Relaxed structures from a DFT study of Bi on As's site at the Ga core of the 90° Shockley partial in GaAs (F-43m)

They can include metastable forms and reference structures, such as a clean host or a free molecule. Learned potentials proposed many of the starting structures, and made any amorphous part.

The defect in the dipole's cell (As287BiGa288), relaxed in r2SCAN:
576
Lattice="19.6274 -19.6999 0.0151 21.968 19.6999 -0.0305 0 0 16.0337" pbc="T T T"
As 20.445 -16.821 0.048
Ga 22.72 -15.975 0.042
As 15.679 -13.544 0.031
As 22.619 -13.522 0.024
Ga 17.993 -12.717 0.028
Ga 24.888 -12.644 0.013
As 10.979 -10.269 0.033
As 17.965 -10.255 0.017
As 24.873 -10.208 0.002
Ga 13.315 -9.448 0.012
Ga 20.28 -9.432 0.01
As 20.319 -6.974 0.001
Ga 15.7 -6.166 0.003
Ga 29.512 -6.18 -0.004
Ga 8.636 -6.108 0.03
As 36.237 -3.784 -0.007
As 8.616 -3.621 0.038
Ga 3.842 -2.869 0.046
As 38.256 -0.437 0.004
As 35.451 2.814 0.025
As 7.574 3.021 0.008
Ga 30.601 3.598 0.045
Ga 37.758 3.696 0.018
As 30.6 6.09 0.016
As 23.578 6.169 -0.01
Ga 32.938 6.939 0.008
Ga 18.977 6.979 -0.013
Ga 25.916 6.977 -0.005
As 19.01 9.43 -0.004
As 25.956 9.443 0
Ga 14.434 10.223 0.007
Ga 21.316 10.257 -0.004
Ga 28.286 10.263 0.011
As 14.41 12.654 0.04
As 21.29 12.712 0.004
As 28.279 12.74 0.005
Ga 16.696 13.481 -0.01
Ga 23.596 13.538 0.004
As 23.504 15.995 0.01
Ga 18.863 16.799 0.002
As 3.526 -0.411 0.13
Ga 1.179 0.427 0.087
Ga 7.792 0.616 0.123
Ga 31.889 -3.008 0.154
As 32.451 -0.621 0.63
As 34.699 -0.608 1.787
As 28.756 -0.465 1.886
Ga 24.314 0.43 1.915
As 16.985 -16.826 2.046
Ga 19.281 -15.988 2.047
As 19.165 -13.535 2.031
As 26.029 -13.45 2.013
Ga 14.465 -12.769 2.034
Ga 21.462 -12.707 2.026
As 14.465 -10.285 2.026
As 21.433 -10.253 2.012
As 28.301 -10.226 1.985
Ga 16.794 -9.45 2.023
Ga 30.616 -9.487 1.99
Ga 9.814 -9.419 2.041
Ga 23.729 -9.414 2.009
As 30.607 -7.069 1.988
As 16.839 -6.979 2.02
As 23.763 -6.966 1.996
As 9.832 -6.925 2.037
Ga 12.195 -6.154 1.998
Ga 19.172 -6.157 2.006
Ga 26.069 -6.154 1.987
As 5.07 -3.66 2.049
As 12.285 -3.689 1.961
As 19.297 -3.696 2.003
As 26.161 -3.704 1.973
Ga 35.11 -3.022 2.011
Ga 14.671 -2.857 1.98
Ga 21.634 -2.855 1.983
Ga 28.471 -2.92 1.975
As 15.004 -0.402 1.95
As 21.951 -0.408 1.967
Ga 17.368 0.417 1.966
Ga 39.284 0.42 2.026
Ga 10.902 0.728 2.011
As 4.237 2.889 2.035
As 17.668 2.865 1.981
As 24.626 2.875 1.97
As 10.861 3.113 2.008
Ga 34.151 3.55 2.017
Ga 19.994 3.702 1.981
Ga 27.011 3.657 1.977
Ga 6.456 3.828 2.036
Ga 13.206 3.786 1.992
As 27.084 6.13 1.991
As 34.096 6.056 2.007
As 13.248 6.213 1.99
As 20.109 6.157 1.993
Ga 29.435 6.929 2.027
Ga 15.559 6.98 1.995
Ga 22.429 6.988 1.994
Ga 8.688 7.053 1.958
As 15.574 9.415 2.008
As 22.472 9.446 2.003
As 29.459 9.419 2.014
Ga 17.866 10.247 2.003
Ga 24.793 10.27 2.004
As 17.83 12.694 2.011
As 24.778 12.735 2.009
Ga 20.119 13.525 2.006
Ga 27.1 13.569 2.014
As 20.014 15.976 2.01
Ga 22.295 16.813 2.007
As 21.986 19.271 2.02
Ga 32.897 -6.296 2.086
Ga 7.402 -2.8 2.068
Ga 4.69 0.451 2.111
As 31.7 2.76 2.1
As 32.86 -3.877 2.18
As 7.137 -0.32 2.256
Ga 31.026 0.369 2.329
As 11.737 -0.436 3.925
As 25.339 -0.417 3.949
Ga 27.656 0.384 3.886
As 20.434 -16.827 4.049
As 15.669 -13.561 4.036
As 22.607 -13.536 4.032
Ga 17.985 -12.73 4.032
Ga 24.885 -12.687 4.036
As 10.979 -10.283 4.04
As 17.965 -10.269 4.022
As 24.852 -10.25 4.014
Ga 27.148 -9.454 3.997
Ga 13.309 -9.438 4.033
Ga 20.278 -9.441 4.015
As 13.34 -6.955 4.027
As 20.321 -6.984 4.004
As 27.15 -7.027 3.991
Ga 29.464 -6.321 3.991
Ga 15.682 -6.131 4.02
Ga 22.631 -6.145 3.997
Ga 8.67 -6.047 4.048
As 29.453 -3.913 3.964
As 15.781 -3.655 4.024
As 22.748 -3.692 3.983
Ga 3.804 -2.878 4.04
Ga 11.14 -2.857 3.968
Ga 18.155 -2.855 4.002
Ga 25.063 -2.866 3.971
As 3.47 -0.42 4.045
As 18.438 -0.403 4.008
As 38.081 -0.435 3.964
Ga 1.131 0.418 4.034
Ga 14.05 0.436 4.027
Ga 20.815 0.426 3.977
Ga 35.679 0.389 3.982
As 28.144 2.817 4.003
As 35.408 2.841 4.015
As 14.272 2.887 3.982
As 21.127 2.874 3.98
As 7.545 3.035 4.045
Ga 16.581 3.702 3.994
Ga 23.475 3.699 3.977
Ga 37.742 3.678 4.007
As 16.671 6.151 4.002
As 23.586 6.161 3.991
As 9.818 6.33 3.984
Ga 32.937 6.92 4.02
Ga 12.135 7.036 3.999
Ga 18.976 6.977 3.999
Ga 25.924 6.975 3.994
As 19.006 9.428 4.007
As 25.967 9.447 4.003
As 12.131 9.455 3.995
Ga 14.442 10.208 4.022
Ga 21.309 10.257 4.006
Ga 28.3 10.279 4.015
As 21.276 12.712 4.012
As 28.306 12.767 4.014
Ga 16.683 13.507 4.022
Ga 23.579 13.533 4.009
As 23.474 15.988 4.01
Ga 18.842 16.815 4.006
Ga 22.713 -15.985 4.057
As 36.217 -3.747 4.055
As 8.682 -3.53 4.065
Ga 30.568 3.605 4.098
Ga 9.782 3.935 4.059
As 30.588 6.091 4.056
As 14.422 12.628 4.055
Ga 31.676 -3.044 4.171
Ga 8.094 0.666 4.383
As 31.144 -0.641 4.591
Ga 10.282 0.64 5.523
As 28.869 -0.633 5.738
As 16.948 -16.839 6.049
Ga 19.251 -16.008 6.048
As 19.149 -13.551 6.038
As 26.024 -13.479 6.048
Ga 14.502 -12.735 6.045
Ga 21.447 -12.721 6.035
As 14.488 -10.267 6.03
As 21.419 -10.266 6.022
As 28.291 -10.217 6.012
Ga 30.606 -9.469 6.016
Ga 9.817 -9.424 6.045
Ga 16.81 -9.44 6.023
Ga 23.714 -9.426 6.014
As 30.595 -7.051 6.017
As 16.855 -6.975 6.009
As 23.742 -6.982 6.003
As 9.828 -6.927 6.05
Ga 19.184 -6.154 6.006
Ga 26.046 -6.186 5.995
Ga 12.175 -6.095 6.034
As 5.005 -3.708 6.039
As 19.311 -3.696 5.991
As 26.109 -3.745 5.982
As 12.232 -3.6 6.043
Ga 28.413 -3.03 5.952
Ga 21.645 -2.857 5.989
Ga 35.043 -2.901 6.047
Ga 14.64 -2.798 6.047
As 34.722 -0.451 6.028
As 21.947 -0.409 5.973
Ga 17.322 0.424 6.043
Ga 24.282 0.435 5.967
Ga 39.222 0.402 6
As 4.212 2.883 6.049
As 17.687 2.869 5.998
As 24.608 2.879 5.988
As 10.929 2.973 5.957
Ga 20.009 3.697 5.99
Ga 26.978 3.684 5.985
Ga 13.222 3.756 5.996
As 27.073 6.148 6.005
As 34.148 6.132 6.026
As 13.253 6.192 5.99
As 20.116 6.154 5.999
Ga 15.556 6.984 6.011
Ga 22.434 6.978 5.997
Ga 29.422 6.953 6.043
Ga 8.674 7.063 6.004
As 15.573 9.419 6.028
As 22.468 9.435 6.006
As 29.454 9.434 6.027
Ga 17.866 10.253 6.012
Ga 24.786 10.25 6.008
As 17.828 12.698 6.023
As 24.755 12.71 6.01
Ga 20.113 13.54 6.013
Ga 27.069 13.533 6.013
As 20.006 15.994 6.016
Ga 22.289 16.825 6.013
As 21.974 19.282 6.004
Ga 32.893 -6.275 6.063
As 32.839 -3.86 6.121
Ga 7.301 -2.82 6.051
As 6.748 -0.403 6.125
Ga 4.47 0.423 6.089
As 31.883 2.834 6.1
Ga 34.225 3.663 6.057
Ga 6.457 3.785 6.067
As 14.929 -0.341 6.159
Ga 32.39 0.425 6.354
As 10.148 -0.408 7.742
Ga 10.816 -2.803 7.945
As 25.482 -0.416 7.912
Ga 27.892 0.399 7.862
As 15.675 -13.563 8.05
As 22.601 -13.536 8.04
Ga 17.986 -12.728 8.045
Ga 24.871 -12.661 8.031
As 17.966 -10.265 8.03
As 24.851 -10.226 8.02
Ga 13.313 -9.447 8.032
Ga 20.279 -9.437 8.026
Ga 27.145 -9.414 8.008
As 13.36 -6.969 8.009
As 20.321 -6.977 8.014
As 27.16 -6.989 8.007
Ga 15.703 -6.156 8.014
Ga 29.466 -6.233 8.016
Ga 22.633 -6.14 8.009
As 29.483 -3.811 7.992
As 15.833 -3.695 7.998
As 22.756 -3.683 7.997
As 36.196 -3.733 8.047
Ga 18.192 -2.871 8
Ga 25.078 -2.855 7.99
As 18.534 -0.426 7.981
As 38.179 -0.432 8.035
Ga 20.854 0.428 7.976
As 28.181 2.844 7.965
As 35.427 2.798 8.045
As 7.617 2.899 8.028
As 21.136 2.876 7.996
As 14.361 3.016 8.006
Ga 23.474 3.707 7.996
Ga 37.731 3.675 8.037
Ga 9.853 3.81 7.973
Ga 16.645 3.77 8.004
As 30.598 6.09 8.042
As 9.828 6.238 7.978
As 16.71 6.201 8.012
As 23.58 6.162 8.006
Ga 32.942 6.926 8.038
Ga 12.129 7.012 7.993
Ga 19.005 7.009 8.005
Ga 25.915 6.967 8.013
As 12.131 9.434 7.995
As 25.947 9.43 8.017
As 19.022 9.452 8.014
Ga 14.429 10.238 8.03
Ga 28.274 10.244 8.033
Ga 21.322 10.271 8.01
As 21.283 12.723 8.014
As 28.247 12.712 8.024
Ga 16.67 13.527 8.02
Ga 23.585 13.54 8.015
As 23.48 15.994 8.015
Ga 18.833 16.816 8.022
As 20.413 -16.832 8.055
Ga 22.688 -15.99 8.053
As 10.981 -10.277 8.053
Ga 8.593 -6.137 8.051
As 8.505 -3.674 8.058
Ga 31.749 -2.995 8.121
Ga 3.81 -2.872 8.054
As 3.454 -0.42 8.12
Ga 35.81 0.323 8.106
Ga 1.113 0.412 8.066
Ga 7.869 0.418 8.121
Ga 30.594 3.599 8.078
As 14.397 12.669 8.066
Ga 13.883 0.635 8.235
As 32.229 -0.683 8.448
Ga 11.659 0.627 9.306
As 12.25 -3.588 9.886
As 28.737 -0.476 9.949
Ga 24.33 0.427 9.932
As 10.963 2.945 9.937
As 19.161 -13.541 10.049
As 26.028 -13.478 10.013
Ga 21.456 -12.711 10.042
As 14.472 -10.297 10.033
As 21.428 -10.256 10.031
As 28.296 -10.215 9.998
Ga 16.799 -9.456 10.034
Ga 30.614 -9.472 10.007
Ga 23.721 -9.413 10.025
As 30.61 -7.056 10.006
As 16.848 -6.986 10.023
As 23.753 -6.966 10.017
As 9.833 -6.914 10.045
Ga 19.179 -6.159 10.019
Ga 26.057 -6.155 10.011
Ga 12.182 -6.079 9.973
As 19.312 -3.699 10.01
As 26.146 -3.707 10.003
Ga 21.646 -2.853 10.001
Ga 28.455 -2.927 9.996
Ga 14.689 -2.82 9.978
As 15.219 -0.404 10.001
As 21.972 -0.406 9.974
Ga 17.506 0.42 10.006
Ga 39.305 0.408 10.035
As 4.218 2.88 10.036
As 17.715 2.876 10.002
As 24.631 2.874 9.991
Ga 20.021 3.71 10.004
Ga 27.015 3.657 9.999
Ga 6.455 3.786 9.982
Ga 13.205 3.842 9.979
As 34.102 6.038 10.035
As 27.087 6.131 10.011
As 20.126 6.164 10.008
As 13.268 6.256 10.009
Ga 15.575 7.009 10.014
Ga 22.438 6.992 10.011
Ga 8.677 7.066 9.958
As 15.581 9.44 10.028
As 22.473 9.448 10.016
As 29.463 9.419 10.036
Ga 17.872 10.267 10.017
Ga 24.789 10.268 10.02
As 17.831 12.71 10.02
As 24.765 12.729 10.023
Ga 20.12 13.536 10.02
Ga 27.081 13.558 10.031
As 20.016 15.982 10.018
Ga 22.295 16.815 10.022
As 22.006 19.273 10.041
As 16.973 -16.837 10.064
Ga 19.263 -15.997 10.061
Ga 14.465 -12.78 10.052
Ga 9.818 -9.412 10.058
Ga 32.889 -6.221 10.099
As 32.859 -3.801 10.146
As 5.03 -3.678 10.064
Ga 7.343 -2.806 10.102
Ga 35.099 -2.833 10.06
As 34.651 -0.447 10.095
Ga 4.623 0.434 10.11
As 31.719 2.728 10.11
Ga 34.175 3.519 10.063
Ga 29.441 6.926 10.054
As 6.992 -0.35 10.242
Ga 31.051 0.324 10.278
As 11.809 -0.383 11.598
Ga 11.195 -2.774 11.945
Ga 27.636 0.392 11.917
Ga 35.963 0.376 11.93
Ga 9.815 3.894 11.917
As 9.83 6.304 11.949
As 22.609 -13.535 12.047
Ga 17.996 -12.72 12.05
Ga 24.886 -12.686 12.024
As 17.97 -10.261 12.039
As 24.855 -10.247 12.024
Ga 13.309 -9.436 12.023
Ga 20.282 -9.435 12.034
Ga 27.151 -9.446 12.011
As 13.344 -6.953 11.987
As 20.321 -6.979 12.025
As 27.155 -7.02 12.011
Ga 29.468 -6.305 12.006
Ga 15.691 -6.146 12.02
Ga 22.631 -6.141 12.019
As 29.471 -3.898 11.985
As 15.804 -3.68 12.005
As 22.749 -3.688 12.01
As 36.245 -3.738 12.033
Ga 18.176 -2.864 12.01
Ga 25.065 -2.864 12.004
As 18.544 -0.419 12.033
As 25.327 -0.416 11.986
Ga 14.094 0.41 11.981
Ga 20.881 0.428 12.006
As 28.148 2.818 12.025
As 14.286 2.881 11.957
As 21.143 2.879 12.008
As 7.547 3.047 12.013
Ga 16.582 3.701 11.996
Ga 23.484 3.707 12
Ga 37.753 3.693 12.035
As 16.68 6.152 12.012
As 23.592 6.169 12.01
Ga 32.941 6.919 12.034
Ga 18.983 6.979 12.01
Ga 25.928 6.984 12.011
Ga 12.134 7.055 12.002
As 19.012 9.429 12.016
As 12.131 9.473 12.013
As 25.971 9.456 12.019
Ga 14.441 10.237 12.033
Ga 21.313 10.261 12.02
Ga 28.304 10.29 12.031
As 21.281 12.714 12.024
As 28.314 12.78 12.027
Ga 16.695 13.524 12.031
Ga 23.583 13.536 12.027
As 23.48 15.991 12.03
Ga 18.88 16.815 12.034
As 20.433 -16.827 12.066
Ga 22.71 -15.986 12.056
As 15.686 -13.549 12.055
As 10.981 -10.283 12.054
Ga 8.681 -6.025 12.055
As 8.716 -3.504 12.058
Ga 3.81 -2.877 12.066
As 3.496 -0.416 12.097
As 38.29 -0.432 12.072
Ga 1.157 0.421 12.068
As 35.456 2.822 12.061
Ga 30.59 3.566 12.108
As 30.599 6.068 12.078
As 14.424 12.661 12.059
Ga 31.702 -3.028 12.165
Ga 8.023 0.659 12.263
As 31.222 -0.628 12.646
Ga 10.316 0.768 13.08
As 28.906 -0.601 13.747
As 10.909 3.018 13.891
Ga 13.207 3.763 13.937
As 26.03 -13.447 14.047
As 14.485 -10.254 14.036
As 21.428 -10.256 14.04
As 28.306 -10.223 14.016
Ga 30.614 -9.454 14.035
Ga 16.81 -9.437 14.04
Ga 23.724 -9.42 14.028
As 16.851 -6.975 14.026
As 23.754 -6.974 14.023
As 30.612 -7.03 14.033
Ga 19.18 -6.156 14.027
Ga 26.061 -6.175 14.016
Ga 12.202 -6.138 14.005
As 12.283 -3.667 13.99
As 19.308 -3.699 14.015
As 26.138 -3.733 14.009
Ga 28.446 -2.994 13.967
Ga 14.674 -2.866 14.029
Ga 21.642 -2.857 14.014
Ga 35.109 -2.915 14.028
As 34.89 -0.455 13.952
As 21.952 -0.41 14.02
Ga 17.4 0.418 14.027
Ga 24.274 0.443 14
As 17.676 2.866 14.01
As 24.611 2.886 14.011
Ga 20.003 3.701 14.01
Ga 26.98 3.694 13.999
Ga 6.451 3.829 14.016
As 34.154 6.14 14.043
As 13.253 6.197 13.99
As 20.114 6.156 14.015
As 27.074 6.157 14.022
Ga 8.697 7.048 13.981
Ga 15.556 6.985 14.012
Ga 22.434 6.984 14.015
As 15.575 9.421 14.034
As 22.472 9.441 14.023
As 29.458 9.436 14.039
Ga 17.872 10.242 14.021
Ga 24.792 10.262 14.025
As 17.844 12.683 14.023
As 24.77 12.724 14.029
Ga 20.129 13.529 14.035
Ga 27.089 13.552 14.029
As 20.035 15.978 14.038
Ga 22.315 16.82 14.043
As 16.98 -16.828 14.077
Ga 19.275 -15.993 14.074
As 19.163 -13.537 14.059
Ga 14.506 -12.723 14.053
Ga 21.461 -12.71 14.051
Ga 9.818 -9.418 14.056
As 9.841 -6.921 14.053
Ga 32.911 -6.256 14.079
As 32.885 -3.83 14.126
As 5.048 -3.684 14.061
Ga 7.374 -2.832 14.065
As 15.04 -0.415 14.052
Ga 4.54 0.439 14.129
Ga 39.376 0.427 14.054
As 31.926 2.801 14.131
As 4.225 2.891 14.056
Ga 34.259 3.674 14.057
Ga 29.426 6.952 14.052
As 22.077 19.283 14.07
As 6.882 -0.387 14.161
Ga 32.626 0.414 14.356
Bi 11.085 -0.292 15.609
As 25.473 -0.411 15.933
Ga 27.876 0.411 15.852
Ga 9.844 3.825 15.935
Ga 27.176 -9.404 16.019
As 13.357 -6.976 16.023
As 27.202 -6.965 16.02
Ga 22.635 -6.142 16.027
As 15.828 -3.704 16.026
As 22.756 -3.685 16.018
As 29.569 -3.731 16.012
Ga 11.028 -2.957 16.005
Ga 18.183 -2.876 16.022
Ga 25.078 -2.851 16.003
As 18.502 -0.428 16.022
Ga 20.831 0.429 16.012
Ga 35.942 0.37 15.956
Ga 13.88 0.52 15.989
As 14.234 2.938 15.991
As 21.125 2.877 16.015
As 28.183 2.851 15.976
Ga 16.571 3.706 16.011
Ga 23.468 3.713 16.012
As 9.832 6.248 15.985
As 16.669 6.153 16.019
Ga 12.139 7.003 15.999
As 12.135 9.426 16.01
